Relaxed surfaces of Ca6Cd2As2S5 (R-3m)

Miller indices refer to the conventional cell with roughly a = 4.2 Å, c = 70.4 Å. A slab's termination, or an adsorbate's site, needn't be the most stable one. Unless it was free, the lattice is the bulk crystal's, which may come from another functional.

A (0001) slab (2 As, 6 Ca, 2 Cd and 5 S atoms), relaxed in r2SCAN:
15
Lattice="4.1725 0 0 -2.0863 3.6135 0 0 0 36.6476" pbc="T T F"
Cd 0 0 7.69
As 0 2.409 8.496
Ca 2.086 1.205 10.32
S 0 0 11.918
Ca 0 2.409 13.519
S 2.086 1.205 15.121
Ca 0 0 16.722
S 0 2.409 18.324
Ca 2.086 1.205 19.925
S 0 0 21.527
Ca 0 2.409 23.128
S 2.086 1.205 24.73
Ca 0 0 26.327
As 0 2.409 28.152
Cd 2.086 1.205 28.958

A (1 0 -1 10) slab (16 As, 48 Ca, 16 Cd and 40 S atoms), relaxed in r2SCAN:
120
Lattice="8.345 0 0 0 26.4137 0 0 0 27.8837" pbc="T T F"
S 0 0.5 7.728
Ca 1.86 2.304 8.156
Ca 6.485 2.304 8.156
Cd 0 14.69 8.199
Cd 4.173 14.682 8.209
S 4.173 4.003 8.252
As 2.089 16.259 8.341
As 6.256 16.259 8.341
S 0 4.279 8.378
Ca 2.114 6.088 8.7
Ca 6.231 6.088 8.7
S 0 8.016 8.833
S 4.173 7.997 8.848
As 0 12.06 8.802
As 4.173 12.052 8.824
Ca 2.082 9.93 9.085
Ca 6.263 9.93 9.085
Ca 0 18.345 9.145
Ca 4.173 18.346 9.144
S 2.082 20.272 9.582
S 6.263 20.272 9.582
Cd 2.082 13.24 9.907
Cd 6.264 13.24 9.907
Ca 0 22.195 10.062
Ca 4.173 22.173 10.079
S 2.122 24.119 10.335
S 6.223 24.119 10.335
Ca 0 26.06 10.335
Ca 4.173 25.993 10.742
S 2.132 1.674 10.83
S 6.213 1.674 10.83
Cd 2.087 16.228 11.029
Cd 6.258 16.228 11.029
Ca 4.173 3.654 11.11
Ca 0 3.694 11.182
S 2.097 5.66 11.425
S 6.248 5.66 11.425
Ca 0 7.668 11.642
Ca 4.173 7.662 11.696
S 2.088 9.652 11.896
S 6.257 9.652 11.896
As 0 17.656 11.986
As 4.173 17.658 11.985
Ca 0 11.618 12.207
Ca 4.173 11.623 12.194
Ca 2.087 19.776 12.387
Ca 6.258 19.776 12.387
As 2.087 13.722 12.488
As 6.258 13.722 12.488
S 0 21.747 12.837
S 4.173 21.748 12.849
Ca 2.065 23.731 13.113
Ca 6.28 23.731 13.113
Cd 0 15.17 13.22
Cd 4.173 15.171 13.22
S 0 25.735 13.373
S 4.173 25.726 13.456
Ca 2.061 1.291 13.648
Ca 6.284 1.291 13.648
S 0 3.3 13.948
S 4.173 3.291 13.936
Ca 2.111 5.3 14.235
Ca 6.234 5.3 14.235
S 0 7.279 14.428
S 4.173 7.27 14.511
Cd 0 17.834 14.664
Cd 4.173 17.835 14.663
Ca 2.107 9.274 14.771
Ca 6.238 9.274 14.771
S 0 11.257 15.034
S 4.173 11.258 15.047
As 2.086 19.283 15.396
As 6.259 19.283 15.396
Ca 2.086 13.229 15.497
Ca 6.259 13.229 15.497
Ca 0 21.382 15.69
Ca 4.173 21.387 15.677
As 0 15.347 15.899
As 4.173 15.349 15.898
S 2.085 23.353 15.988
S 6.26 23.353 15.988
Ca 0 25.343 16.188
Ca 4.173 25.337 16.241
S 2.075 0.931 16.459
S 6.27 0.931 16.459
Ca 4.173 2.897 16.702
Ca 0 2.937 16.773
Cd 2.086 16.777 16.854
Cd 6.259 16.777 16.854
S 2.041 4.917 17.053
S 6.304 4.917 17.053
Ca 0 7.012 17.141
Ca 4.173 6.945 17.549
S 2.051 8.886 17.549
S 6.294 8.886 17.549
Ca 0 10.832 17.805
Ca 4.173 10.81 17.822
Cd 2.091 19.765 17.977
Cd 6.254 19.765 17.977
S 2.091 12.733 18.302
S 6.254 12.733 18.302
Ca 0 14.659 18.74
Ca 4.173 14.66 18.739
Ca 2.091 23.075 18.799
Ca 6.255 23.075 18.799
S 0 25.008 19.036
As 4.173 20.945 19.082
As 0 20.953 19.06
S 4.173 24.989 19.05
Ca 2.058 0.504 19.184
Ca 6.287 0.504 19.184
S 4.173 2.313 19.506
As 2.084 16.746 19.543
As 6.261 16.746 19.543
S 0 2.588 19.632
Ca 2.313 4.287 19.727
Ca 6.032 4.287 19.727
Cd 0 18.323 19.674
Cd 4.173 18.315 19.685
S 4.173 6.091 20.156

A (1 0 -1 16) slab (8 As, 24 Ca, 8 Cd and 20 S atoms), relaxed in r2SCAN with the first 30 atoms held:
60
Lattice="4.1725 0 0 0 30.3976 0 0 0 24.6282" pbc="T T F"
As 2.086 9.855 10.304
Ca 0 7.726 10.493
S 2.086 5.725 10.576
Cd 0 11.417 10.581
S 2.086 1.717 10.746
Ca 0 3.721 10.661
Ca 0 30.111 10.832
S 2.086 28.107 10.917
Ca 0 26.103 11.002
S 2.086 24.099 11.087
Ca 0 22.095 11.173
Cd 0 14.398 11.252
Ca 0 18.09 11.341
S 2.086 20.091 11.258
As 2.086 15.961 11.529
As 0 12.146 13.099
Ca 2.086 10.017 13.287
S 0 8.015 13.37
Cd 2.086 13.708 13.376
S 0 4.008 13.541
Ca 2.086 6.012 13.456
Ca 2.086 2.004 13.626
S 0 0 13.711
Ca 2.086 28.394 13.797
S 0 26.39 13.882
Cd 2.086 16.689 14.047
Ca 2.086 24.386 13.967
Ca 2.086 20.381 14.135
S 0 22.382 14.052
As 0 18.251 14.324
As 0 7.403 7.301
Ca 2.086 5.383 7.744
S 0 3.425 7.843
Cd 2.086 8.731 7.834
Ca 2.086 1.499 7.997
S 0 29.898 7.996
S 0 25.921 8.16
Ca 2.086 27.946 8.166
S 0 21.906 8.33
Ca 2.086 23.966 8.338
S 0 17.865 8.506
Ca 2.086 19.96 8.501
Cd 2.086 12.059 8.551
As 0 13.624 8.561
Ca 2.086 15.917 8.617
Ca 0 12.19 16.011
Ca 0 8.146 16.128
S 2.086 10.242 16.122
As 2.086 14.483 16.067
Cd 0 16.047 16.077
Ca 0 4.141 16.29
S 2.086 6.2 16.298
Ca 0 0.161 16.462
S 2.086 2.185 16.468
Ca 0 26.607 16.631
S 2.086 28.606 16.632
Cd 0 19.376 16.795
S 2.086 24.682 16.785
Ca 0 22.724 16.884
As 2.086 20.704 17.328

A (10-17) slab (8 As, 24 Ca, 8 Cd and 20 S atoms), relaxed in r2SCAN with the first 32 atoms held:
60
Lattice="4.1725 0 0 -2.0863 24.9738 0 0 0 31.1499" pbc="T T F"
Ca 0 16.785 12.097
Ca 0 2.089 12.25
S 2.086 18.701 12.69
S 2.086 4.005 12.842
Cd 2.086 10.728 12.99
Ca 0 20.618 13.282
Ca 0 5.918 13.436
As 0 12.107 13.775
S 2.086 22.534 13.874
As 2.086 7.987 13.973
Ca 2.086 14.176 14.313
Ca 0 24.45 14.467
Cd 0 9.366 14.758
S 0 16.089 14.906
S 0 1.393 15.059
Ca 2.086 18.005 15.499
Ca 2.086 3.309 15.651
S 0 19.921 16.091
S 0 5.225 16.244
Cd 0 11.948 16.391
Ca 2.086 21.838 16.683
Ca 2.086 7.138 16.837
As 2.086 13.327 17.177
S 0 23.754 17.276
As 0 9.207 17.375
Ca 0 15.396 17.714
Ca 0 0.696 17.868
Cd 2.086 10.586 18.16
S 2.086 17.309 18.308
S 2.086 2.612 18.46
Ca 0 19.225 18.9
Ca 0 4.529 19.053
Ca 2.086 12.298 7.833
S 0 13.974 8.107
Ca 2.086 15.879 8.936
S 0 17.686 9.376
Cd 0 9.281 9.903
As 0 6.718 9.96
Ca 2.086 19.583 10.089
As 2.086 10.933 10.219
S 0 21.443 10.551
Ca 0 12.953 10.95
Ca 2.086 23.317 11.235
Cd 2.086 7.308 11.317
S 2.086 14.899 11.512
S 2.086 0.221 11.695
S 2.086 21.093 19.455
S 2.086 6.415 19.638
Cd 2.086 14.006 19.833
Ca 0 22.971 19.915
Ca 0 8.361 20.2
S 2.086 24.845 20.599
As 2.086 10.381 20.931
Ca 2.086 1.731 21.061
Cd 0 12.033 21.247
As 0 14.596 21.19
S 0 3.628 21.774
Ca 2.086 5.435 22.214
S 0 7.34 23.043
Ca 2.086 9.016 23.317
